Relaxed structures from a DFT study of an O vacancy near the interface of orthorhombic Hf0.5Zr0.5O2(100) on amorphous SiO2

They can include metastable forms and reference structures, such as a clean host or a free molecule. Learned potentials proposed many of the starting structures, and made any amorphous part.

A periodic cell (Hf25O173Si37Zr25, charge +1, net moment 1 μB), relaxed in r2SCAN:
260
Lattice="11.3069 0 0 0.0483 11.343 0 0 0 25.8547" pbc="T T T"
O 9.684 7.996 0.015
O 11.219 10.261 -0.002
O 6.698 1.063 0.178
O 9.304 1.839 0.2
O 2.871 6.011 0.156
O 4.94 7.651 0.229
O 0.352 6.792 0.304
O 7.268 8.835 0.251
O 4.883 4.128 0.391
O 2.475 10.93 0.38
Zr 9.109 4.129 0.936
Zr 2.411 1.854 0.974
Hf 1.092 4.993 0.97
Hf 3.56 9.296 1.07
Zr 11.297 8.613 1.19
Zr 4.639 5.844 1.308
Zr 6.834 10.677 1.294
Hf 10.464 0.612 1.423
Hf 5.886 2.785 1.374
Hf 8.231 7.399 1.408
O 8.805 10.744 1.724
O 4.239 1.608 1.791
O 10.91 3.671 1.802
O 6.594 6.203 1.856
O 1.868 8.441 1.868
O 0.936 1.089 2.448
O 7.681 3.315 2.409
O 2.014 3.411 2.446
O 5.3 10.074 2.394
O 8.898 5.606 2.571
O 9.912 7.929 2.563
O 3.182 5.578 2.653
O 4.161 7.901 2.659
O 11.04 10.243 2.671
O 6.473 1.012 2.75
O 0.69 6.119 2.918
O 7.479 8.703 2.947
O 5.279 4.045 2.996
O 3.008 10.719 3.027
O 9.777 1.62 3.081
Zr 4.589 0.507 3.634
Zr 0.25 2.854 3.62
Zr 2.422 7.33 3.629
Zr 7.061 5.118 3.654
Zr 9.277 9.703 3.727
Hf 7.944 1.812 4.019
Hf 3.42 4.083 4.03
Hf 10.303 6.305 4.019
Hf 5.65 8.588 3.967
Hf 1.256 10.886 3.984
O 3.493 1.994 4.455
O 10.326 4.241 4.503
O 5.824 6.532 4.463
O 1.235 8.795 4.486
O 8.094 11.104 4.519
O 0.504 1.286 5.025
O 5.066 10.336 5.03
O 7.292 3.558 5.053
O 2.752 5.818 5.125
O 9.568 8.097 5.057
O 1.674 3.56 5.235
O 8.471 5.833 5.215
O 6.181 1.297 5.338
O 3.94 8.085 5.26
O 10.717 10.387 5.269
O 9.17 2.018 5.748
O 4.684 4.256 5.715
O 0.188 6.523 5.71
O 6.963 8.811 5.666
O 2.477 11.086 5.712
Zr 2.306 1.807 6.296
Zr 9.105 4.085 6.306
Zr 4.574 6.35 6.294
Zr 0.075 8.635 6.279
Zr 6.854 10.892 6.296
Hf 10.365 0.638 6.617
Hf 8.123 7.43 6.597
Hf 3.651 9.684 6.62
Hf 5.856 2.882 6.67
Hf 1.364 5.139 6.669
O 6.431 6.233 7.106
O 1.929 8.559 7.126
O 4.138 1.741 7.186
O 10.949 3.979 7.163
O 8.683 10.837 7.169
O 0.826 1.134 7.603
O 9.893 7.959 7.645
O 7.624 3.438 7.722
O 3.148 5.661 7.703
O 5.405 10.239 7.662
O 8.78 5.695 7.847
O 11.039 10.223 7.831
O 1.992 3.399 7.947
O 4.281 7.987 7.869
O 6.53 1.164 7.986
O 0.752 6.273 8.346
O 7.512 8.57 8.326
O 9.764 1.759 8.423
O 5.236 3.957 8.429
O 3.064 10.822 8.378
Zr 6.94 5.23 8.924
Zr 2.509 7.441 8.893
Zr 9.217 9.749 8.896
Zr 4.748 0.649 8.976
Zr 0.176 2.895 8.965
Hf 10.209 6.435 9.189
Hf 1.218 10.836 9.153
Hf 5.702 8.715 9.3
Hf 7.932 1.939 9.361
Hf 3.422 4.051 9.364
O 5.691 6.618 9.689
O 1.21 8.778 9.653
O 10.305 4.369 9.824
O 3.528 1.978 9.999
O 8.282 11.288 9.973
O 0.63 1.223 10.122
O 9.607 8.17 10.242
O 2.725 5.839 10.273
O 5.162 10.474 10.263
O 7.299 3.716 10.424
O 8.409 5.995 10.413
O 10.713 10.396 10.371
O 6.188 1.469 10.646
O 1.598 3.559 10.643
O 3.891 8.221 10.561
O 7.028 8.962 10.948
O 11.313 6.563 11.026
O 4.658 4.31 11.066
O 2.259 10.844 11.138
O 9.169 2.223 11.15
Zr 2.181 1.561 11.531
Zr 9.043 4.298 11.507
Zr 4.455 6.421 11.468
Zr 0.142 8.684 11.455
Hf 10.005 0.431 11.678
Zr 6.751 10.973 11.695
Hf 8.245 7.579 11.85
Hf 1.233 5.286 11.871
Hf 5.906 3.058 12.122
O 6.39 6.407 12.168
O 1.831 8.241 12.315
Hf 3.353 9.521 12.34
O 10.866 4.011 12.531
O 0.272 1.499 12.629
O 8.479 11.124 12.604
O 3.006 5.829 12.861
O 9.903 8.206 12.899
O 3.473 0.993 12.988
O 8.785 5.831 13.014
O 10.997 10.353 12.956
O 5.176 10.395 13.107
O 6.091 1.281 13.16
O 7.448 3.83 13.243
O 4.616 7.77 13.206
O 1.899 3.292 13.285
Si 0.284 2.891 13.425
O 7.299 8.32 13.544
O 4.539 3.434 13.598
Si 6.112 7.273 13.584
Si 4.8 0.509 13.797
O 0.793 5.871 13.799
Si 10.349 9.309 14.026
Si 7.807 5.176 14.156
O 2.71 9.878 14.214
Si 3.164 3.528 14.398
Si 2.271 6.142 14.35
O 6.49 6.053 14.632
O 11.057 2.701 14.89
O 0.303 8.753 14.858
O 9.208 9.631 15.132
O 2.887 4.9 15.2
O 2.526 7.456 15.234
Si 1.876 8.947 15.22
O 4.761 0.658 15.43
O 2.866 2.364 15.497
O 8.677 4.977 15.505
O 0.394 0.29 15.99
Si 11.109 1.77 16.205
Si 4.111 1.829 16.368
O 9.538 7.355 16.43
O 5.091 3.132 16.534
O 9.56 1.56 16.625
Si 9.222 8.941 16.608
Si 9.434 5.768 16.707
O 1.776 9.553 16.753
O 10.833 5.006 17.009
Si 0.531 10.5 17.172
O 0.591 2.639 17.322
O 7.531 3.02 17.357
O 7.783 9.105 17.401
O 10.427 9.696 17.417
Si 6.076 3.573 17.731
O 3.688 1.413 17.897
Si 8.763 2.153 17.885
Si 11.121 3.829 18.098
O 6.151 5.151 18.104
O 8.699 5.574 18.127
O 0.726 0.029 18.53
O 9.784 3.106 18.715
O 8.196 0.913 18.75
Si 7.133 8.869 18.883
Si 7.379 5.776 18.99
O 5.577 2.793 19.062
O 5.532 9.093 19.219
Si 4.264 1.911 19.337
O 0.68 4.391 19.313
O 7.308 7.338 19.316
O 1.355 6.952 19.7
O 7.956 9.855 19.875
Si 0.357 10.986 20.04
Si 8.566 11.328 20.015
O 4.805 0.598 20.14
O 0.587 9.407 20.095
O 3.307 2.67 20.413
O 7.483 4.993 20.407
Si 1.133 5.49 20.369
O 10.123 11.327 20.365
O 3.135 8.806 20.465
Si 1.593 8.278 20.602
Si 4.746 8.785 20.62
O 2.549 5.093 21.001
O 1.201 0.428 21.128
O 5.01 4.489 21.109
O 7.754 0.685 21.275
Si 3.545 3.941 21.442
O 5.224 7.444 21.371
Si 6.508 4.628 21.633
O 0.114 5.617 21.623
Si 4.725 0.139 21.663
O 5.168 9.951 21.718
O 1.109 7.98 22.121
O 6.966 3.153 22.18
Si 7.179 1.609 22.398
O 3.435 0.541 22.46
Si 1.802 0.7 22.591
O 6.497 5.721 22.821
Si 0.449 6.66 22.831
Si 5.475 6.991 22.918
O 3.476 3.672 23.044
O 1.474 2.18 23.135
O 4.091 6.654 23.652
O 10.403 6.812 23.689
O 1.346 10.949 23.668
O 7.917 1.332 23.778
O 1.617 6.199 23.835
O 6.192 8.185 23.758
Si 2.569 2.89 24.162
Si 2.819 6.942 24.662
O 3.353 1.755 24.978
O 2.667 8.478 25.137
Si 7.884 1.89 25.303
Si 10.194 6.458 25.275
Si 5.886 8.668 25.26
Si 1.178 11.101 25.264
O 1.89 3.604 25.493
O 10.688 4.812 25.519
O 7.433 3.404 25.61
O 5.22 10.103 25.61
O 0.612 1.227 25.763
O 8.639 5.906 25.807

A periodic cell (Hf25O173Si37Zr25, charge +2), relaxed in r2SCAN:
260
Lattice="11.3069 0 0 0.0483 11.343 0 0 0 25.8547" pbc="T T T"
O 9.707 7.968 0
O 6.758 1.019 0.125
O 11.167 10.242 0.069
O 2.884 5.988 0.158
O 4.967 7.62 0.213
O 7.286 8.834 0.206
O 9.349 1.883 0.32
O 0.387 6.785 0.271
O 4.916 4.128 0.356
O 2.43 10.896 0.36
Zr 2.4 1.818 0.993
Zr 9.131 4.135 0.962
Hf 1.115 4.99 0.999
Hf 3.567 9.311 1.086
Zr 11.297 8.571 1.225
Zr 4.651 5.824 1.316
Zr 6.845 10.652 1.308
Hf 5.89 2.778 1.353
Hf 8.228 7.39 1.383
Hf 10.473 0.586 1.484
O 4.249 1.601 1.766
O 10.925 3.705 1.836
O 6.605 6.193 1.845
O 8.804 10.746 1.751
O 1.882 8.434 1.855
O 7.676 3.311 2.395
O 2.019 3.39 2.449
O 5.291 10.073 2.393
O 0.943 1.075 2.473
O 3.157 5.567 2.634
O 8.899 5.603 2.567
O 4.169 7.888 2.649
O 9.884 7.922 2.561
O 6.477 1.008 2.725
O 11.039 10.218 2.707
O 0.68 6.153 2.899
O 7.461 8.718 2.907
O 5.27 4.052 2.959
O 3.006 10.72 3.005
O 9.789 1.626 3.115
Zr 4.597 0.507 3.632
Zr 0.252 2.853 3.643
Zr 2.43 7.33 3.63
Zr 7.064 5.117 3.651
Zr 9.265 9.694 3.743
Hf 7.941 1.812 4.02
Hf 3.42 4.078 4.024
Hf 10.299 6.304 4.026
Hf 5.65 8.587 3.964
Hf 1.264 10.876 4.003
O 3.494 1.991 4.443
O 5.824 6.531 4.448
O 10.332 4.248 4.509
O 1.248 8.792 4.487
O 8.089 11.108 4.516
O 0.505 1.282 5.04
O 7.289 3.557 5.042
O 5.065 10.337 5.024
O 2.752 5.816 5.113
O 9.569 8.09 5.055
O 1.676 3.56 5.23
O 8.466 5.832 5.209
O 6.175 1.299 5.321
O 3.944 8.083 5.256
O 10.717 10.382 5.279
O 6.975 8.817 5.644
O 9.163 2.021 5.75
O 4.688 4.258 5.697
O 0.192 6.527 5.702
O 2.486 11.088 5.709
Zr 2.305 1.809 6.3
Zr 9.102 4.086 6.308
Zr 4.572 6.348 6.29
Zr 0.076 8.635 6.286
Zr 6.851 10.898 6.294
Hf 10.363 0.641 6.622
Hf 8.12 7.434 6.596
Hf 3.653 9.684 6.621
Hf 5.853 2.884 6.665
Hf 1.362 5.143 6.665
O 6.427 6.242 7.097
O 1.93 8.565 7.122
O 4.138 1.745 7.175
O 10.948 3.986 7.157
O 8.68 10.841 7.163
O 0.828 1.137 7.611
O 9.889 7.965 7.639
O 7.619 3.444 7.715
O 3.145 5.667 7.695
O 5.405 10.242 7.656
O 8.775 5.701 7.838
O 11.038 10.228 7.835
O 1.991 3.404 7.934
O 4.278 7.991 7.869
O 6.526 1.171 7.975
O 0.75 6.285 8.335
O 7.507 8.575 8.316
O 9.761 1.767 8.416
O 5.231 3.968 8.412
O 3.062 10.827 8.374
Zr 6.934 5.238 8.916
Zr 2.506 7.45 8.89
Zr 9.21 9.76 8.894
Zr 4.745 0.655 8.972
Zr 0.173 2.906 8.961
Hf 10.205 6.444 9.179
Hf 1.217 10.85 9.154
Hf 5.702 8.724 9.298
Hf 7.929 1.946 9.352
Hf 3.417 4.064 9.352
O 5.689 6.628 9.686
O 1.216 8.794 9.653
O 10.299 4.383 9.809
O 3.519 1.99 9.979
O 8.272 11.298 9.96
O 0.61 1.232 10.132
O 9.601 8.18 10.233
O 2.724 5.852 10.267
O 5.164 10.483 10.255
O 7.291 3.725 10.411
O 8.402 6.007 10.401
O 10.706 10.407 10.366
O 6.183 1.477 10.64
O 1.588 3.577 10.619
O 3.887 8.232 10.569
O 7.027 8.975 10.941
O 11.311 6.581 11.01
O 9.169 2.239 11.135
O 4.649 4.321 11.053
O 2.266 10.865 11.14
Zr 0.136 8.697 11.441
Zr 2.178 1.587 11.517
Zr 9.04 4.311 11.491
Zr 4.457 6.432 11.465
Hf 10.019 0.459 11.668
Zr 6.75 10.986 11.692
Hf 8.243 7.592 11.839
Hf 1.233 5.309 11.86
Hf 5.905 3.071 12.103
O 6.389 6.417 12.17
O 1.813 8.267 12.333
Hf 3.342 9.53 12.341
O 10.863 4.042 12.514
O 0.278 1.532 12.646
O 8.486 11.147 12.588
O 2.992 5.878 12.852
O 9.901 8.228 12.887
O 11.002 10.381 12.943
O 3.479 1.067 12.971
O 8.788 5.849 12.999
O 5.152 10.426 13.097
O 6.09 1.305 13.164
O 1.906 3.366 13.239
O 7.455 3.84 13.212
O 4.617 7.783 13.217
Si 0.298 2.939 13.413
O 7.297 8.339 13.535
O 4.567 3.513 13.592
Si 6.115 7.287 13.584
Si 4.786 0.542 13.784
O 0.779 5.916 13.787
Si 10.335 9.344 13.999
Si 7.809 5.179 14.128
O 2.689 9.928 14.219
Si 3.174 3.619 14.349
Si 2.252 6.21 14.34
O 6.515 6.071 14.635
O 11.105 2.792 14.897
O 0.27 8.817 14.881
O 9.174 9.655 15.092
O 2.891 4.973 15.182
O 2.486 7.517 15.248
Si 1.846 9.013 15.23
O 4.709 0.684 15.418
O 2.855 2.448 15.427
O 8.7 4.932 15.46
O 0.338 0.367 15.999
Si 11.133 1.879 16.216
Si 4.045 1.866 16.326
O 9.499 7.347 16.387
Si 9.192 8.932 16.541
O 5.107 3.083 16.609
O 9.581 1.738 16.661
Si 9.398 5.76 16.663
O 1.719 9.637 16.769
O 10.816 5.077 17.046
Si 0.439 10.555 17.154
O 0.643 2.728 17.335
O 7.74 9.067 17.331
O 10.36 9.701 17.391
O 7.529 3.027 17.587
O 3.445 1.488 17.798
Si 6.013 3.418 17.895
Si 8.852 2.242 17.991
O 8.57 5.538 18.026
Si 11.207 3.929 18.123
O 6.026 4.988 18.355
O 0.499 0.1 18.539
O 8.368 0.944 18.826
O 9.893 3.198 18.812
Si 7.091 8.798 18.783
Si 7.342 5.716 19.005
O 5.487 2.432 19.096
O 5.456 8.889 19.094
O 0.861 4.571 19.238
Si 4.031 1.742 19.286
O 7.318 7.299 19.304
O 1.791 7.063 19.82
O 7.731 9.887 19.806
O 4.091 0.237 19.888
O 0.718 9.447 20.019
Si 0.233 10.977 20.042
Si 8.492 11.269 20.036
Si 1.411 5.557 20.362
O 3.273 2.579 20.464
O 7.577 5.023 20.456
O 9.999 11.038 20.502
Si 4.936 8.679 20.602
Si 1.667 8.391 20.705
O 3.234 9.171 20.723
O 2.803 5.058 20.971
O 0.982 0.488 21.146
Si 3.935 10.776 21.232
O 7.706 0.713 21.307
O 5.216 4.125 21.256
O 5.179 7.323 21.376
Si 3.652 3.809 21.485
O 0.317 5.713 21.548
O 5.304 9.977 21.534
Si 6.665 4.604 21.703
O 1.104 8.105 22.178
O 7.431 3.264 22.305
O 3.181 0.175 22.416
Si 7.798 1.77 22.435
Si 1.615 0.653 22.623
Si 0.501 6.702 22.832
O 6.548 5.723 22.851
Si 5.487 6.948 22.966
O 1.448 2.157 23.145
O 3.469 3.612 23.078
O 4.121 6.577 23.677
O 10.433 6.764 23.655
O 6.153 8.212 23.724
O 1.09 10.937 23.692
O 8.252 1.294 23.843
O 1.671 6.228 23.804
Si 2.556 2.837 24.189
Si 2.854 6.932 24.687
O 3.313 1.669 24.967
O 2.719 8.475 25.113
Si 10.22 6.435 25.265
Si 5.882 8.67 25.256
Si 1.1 11.082 25.3
Si 7.973 1.876 25.37
O 1.907 3.57 25.516
O 10.713 4.796 25.523
O 7.471 3.382 25.573
O 5.212 10.093 25.628
O 0.577 1.218 25.798
O 8.655 5.889 25.788

A periodic cell (Hf25O173Si37Zr25), relaxed in r2SCAN:
260
Lattice="11.3069 0 0 0.0483 11.343 0 0 0 25.8547" pbc="T T T"
O 9.666 8 0.007
O 6.665 1.078 0.201
O 9.26 1.817 0.157
O 2.851 6.009 0.154
O 4.918 7.655 0.234
O 0.322 6.781 0.312
O 7.249 8.831 0.271
O 4.862 4.124 0.402
O 2.46 10.931 0.382
Zr 9.086 4.109 0.899
Hf 1.07 4.969 0.923
Zr 2.409 1.854 0.96
Hf 3.545 9.291 1.053
Zr 11.287 8.623 1.165
Zr 4.627 5.845 1.296
Zr 6.818 10.688 1.274
Hf 10.443 0.622 1.389
Hf 5.883 2.78 1.368
Hf 8.227 7.394 1.406
O 8.791 10.737 1.715
O 4.228 1.609 1.806
O 10.891 3.647 1.773
O 6.582 6.2 1.851
O 1.849 8.439 1.869
O 0.918 1.092 2.438
O 7.677 3.317 2.405
O 2.003 3.421 2.433
O 5.302 10.078 2.396
O 8.892 5.603 2.562
O 9.916 7.929 2.553
O 3.198 5.584 2.666
O 4.146 7.914 2.658
O 11.03 10.247 2.652
O 6.466 1.015 2.758
O 0.689 6.101 2.92
O 5.279 4.033 3.009
O 7.481 8.678 2.965
O 2.998 10.722 3.029
O 9.763 1.614 3.068
Zr 4.581 0.508 3.628
Zr 0.242 2.853 3.597
Zr 7.054 5.116 3.641
Zr 2.408 7.327 3.616
Zr 9.269 9.703 3.709
Hf 7.937 1.812 4.01
Hf 3.415 4.083 4.025
Hf 10.299 6.301 4.002
Hf 5.641 8.588 3.959
Hf 1.241 10.89 3.968
O 3.482 1.994 4.458
O 10.314 4.235 4.492
O 5.815 6.531 4.461
O 1.224 8.796 4.482
O 8.086 11.1 4.516
O 0.495 1.29 5.016
O 9.562 8.098 5.05
O 5.058 10.336 5.03
O 7.286 3.557 5.051
O 2.743 5.819 5.127
O 1.664 3.561 5.229
O 8.465 5.832 5.21
O 6.174 1.296 5.34
O 3.932 8.085 5.258
O 10.708 10.39 5.26
O 9.162 2.017 5.745
O 4.674 4.255 5.717
O 0.176 6.521 5.706
O 6.951 8.81 5.671
O 2.463 11.086 5.709
Zr 2.298 1.808 6.285
Zr 9.1 4.086 6.294
Zr 4.569 6.352 6.285
Zr 0.067 8.635 6.266
Zr 6.848 10.89 6.29
Hf 10.359 0.638 6.607
Hf 8.119 7.43 6.587
Hf 3.643 9.685 6.611
Hf 5.852 2.882 6.664
Hf 1.358 5.139 6.66
O 6.427 6.232 7.102
O 1.921 8.558 7.12
O 4.13 1.742 7.184
O 10.942 3.978 7.157
O 8.678 10.838 7.166
O 0.817 1.135 7.597
O 9.887 7.96 7.64
O 7.62 3.439 7.718
O 3.143 5.662 7.701
O 5.397 10.242 7.66
O 8.777 5.696 7.843
O 11.033 10.223 7.825
O 1.986 3.4 7.942
O 4.275 7.988 7.863
O 6.525 1.166 7.985
O 0.746 6.272 8.342
O 7.509 8.572 8.322
O 9.759 1.759 8.421
O 5.234 3.957 8.426
O 3.056 10.821 8.375
Zr 6.938 5.23 8.918
Zr 2.502 7.444 8.885
Zr 9.211 9.75 8.89
Zr 4.742 0.651 8.969
Zr 0.17 2.896 8.958
Hf 1.211 10.838 9.147
Hf 10.204 6.437 9.184
Hf 5.697 8.718 9.293
Hf 7.928 1.941 9.357
Hf 3.417 4.054 9.356
O 1.201 8.78 9.648
O 5.689 6.621 9.681
O 10.3 4.37 9.822
O 3.523 1.98 9.992
O 8.276 11.289 9.967
O 0.627 1.226 10.116
O 9.603 8.172 10.238
O 2.72 5.841 10.267
O 5.152 10.476 10.262
O 7.298 3.718 10.421
O 8.407 5.996 10.41
O 10.708 10.399 10.37
O 3.887 8.222 10.549
O 6.183 1.471 10.641
O 1.596 3.561 10.639
O 7.023 8.964 10.941
O 11.308 6.564 11.023
O 4.655 4.312 11.059
O 2.253 10.848 11.132
O 9.164 2.223 11.151
Zr 2.179 1.565 11.527
Zr 9.041 4.299 11.508
Zr 4.451 6.423 11.458
Zr 0.138 8.687 11.455
Hf 10.002 0.432 11.68
Zr 6.745 10.976 11.691
Hf 8.242 7.581 11.846
Hf 1.232 5.288 11.866
Hf 5.903 3.061 12.122
O 6.386 6.41 12.159
O 1.832 8.243 12.299
Hf 3.355 9.526 12.327
O 10.868 4.011 12.528
O 0.272 1.501 12.624
O 8.473 11.126 12.6
O 3.008 5.83 12.852
O 9.896 8.207 12.896
O 3.476 0.996 12.978
O 8.778 5.832 13.014
O 10.985 10.353 12.96
O 5.175 10.399 13.103
O 6.09 1.284 13.154
O 7.445 3.834 13.241
O 4.614 7.776 13.19
O 1.906 3.289 13.281
Si 0.29 2.893 13.425
O 7.293 8.324 13.535
O 4.54 3.437 13.594
Si 6.107 7.276 13.575
Si 4.799 0.513 13.799
O 0.796 5.871 13.792
Si 10.344 9.302 14.034
Si 7.801 5.179 14.161
O 2.707 9.879 14.193
Si 2.275 6.14 14.343
Si 3.17 3.522 14.404
O 6.478 6.057 14.621
O 0.312 8.74 14.839
O 11.072 2.706 14.89
O 9.211 9.616 15.147
O 2.889 4.9 15.194
O 2.537 7.458 15.216
Si 1.88 8.947 15.207
O 4.761 0.661 15.426
O 2.879 2.362 15.501
O 8.659 4.987 15.513
O 0.404 0.298 15.988
Si 11.116 1.777 16.211
Si 4.118 1.824 16.389
O 9.535 7.351 16.45
O 9.565 1.579 16.611
O 5.101 3.124 16.552
Si 9.232 8.942 16.638
Si 9.416 5.765 16.731
O 1.794 9.558 16.73
O 10.816 4.997 17.006
Si 0.556 10.508 17.172
O 0.6 2.65 17.322
O 7.533 2.998 17.383
O 7.812 9.117 17.446
O 10.461 9.691 17.41
Si 6.078 3.547 17.772
O 3.692 1.391 17.902
Si 8.771 2.129 17.9
Si 11.116 3.83 18.104
O 6.151 5.128 18.135
O 8.687 5.561 18.148
O 0.773 0.031 18.52
O 8.248 0.858 18.73
O 9.792 3.092 18.721
Si 7.169 8.886 18.945
Si 7.372 5.766 19.031
O 5.577 2.746 19.081
O 0.672 4.418 19.305
O 7.325 7.335 19.334
O 5.575 9.126 19.266
Si 4.269 1.843 19.37
O 1.427 6.951 19.719
O 8.016 9.855 19.927
Si 0.412 10.977 20.036
Si 8.563 0.006 20.064
O 0.634 9.393 20.059
O 4.757 0.544 20.174
O 10.187 11.316 20.35
O 3.307 2.664 20.405
O 7.474 4.976 20.438
Si 1.131 5.499 20.379
O 3.174 8.834 20.504
Si 1.648 8.29 20.611
Si 4.79 8.869 20.686
O 1.277 0.396 21.118
O 4.981 4.54 21.07
O 2.494 5.046 21.07
O 7.881 0.782 21.28
Si 3.551 3.923 21.436
O 5.243 7.481 21.39
Si 6.478 4.563 21.647
O 0.078 5.667 21.602
Si 4.926 0.255 21.781
O 5.227 9.998 21.776
O 1.123 8 22.125
O 6.851 3.089 22.178
Si 6.922 1.479 22.359
O 3.513 0.545 22.496
Si 1.904 0.67 22.571
O 6.461 5.679 22.83
Si 0.438 6.687 22.818
Si 5.476 6.972 22.911
O 3.522 3.659 23.049
O 1.522 2.146 23.128
O 4.078 6.67 23.653
O 10.394 6.837 23.685
O 1.385 10.939 23.659
O 7.769 1.31 23.751
O 1.59 6.205 23.837
O 6.215 8.136 23.785
Si 2.6 2.873 24.143
Si 2.804 6.939 24.652
O 3.38 1.765 25.009
Si 7.832 1.878 25.237
O 2.638 8.471 25.15
Si 1.177 11.107 25.24
Si 10.176 6.46 25.262
Si 5.88 8.657 25.259
O 1.888 3.596 25.466
O 10.668 4.805 25.489
O 7.408 3.398 25.611
O 5.21 10.093 25.606
O 0.607 1.23 25.752
O 8.626 5.906 25.8
O 11.21 10.271 25.831
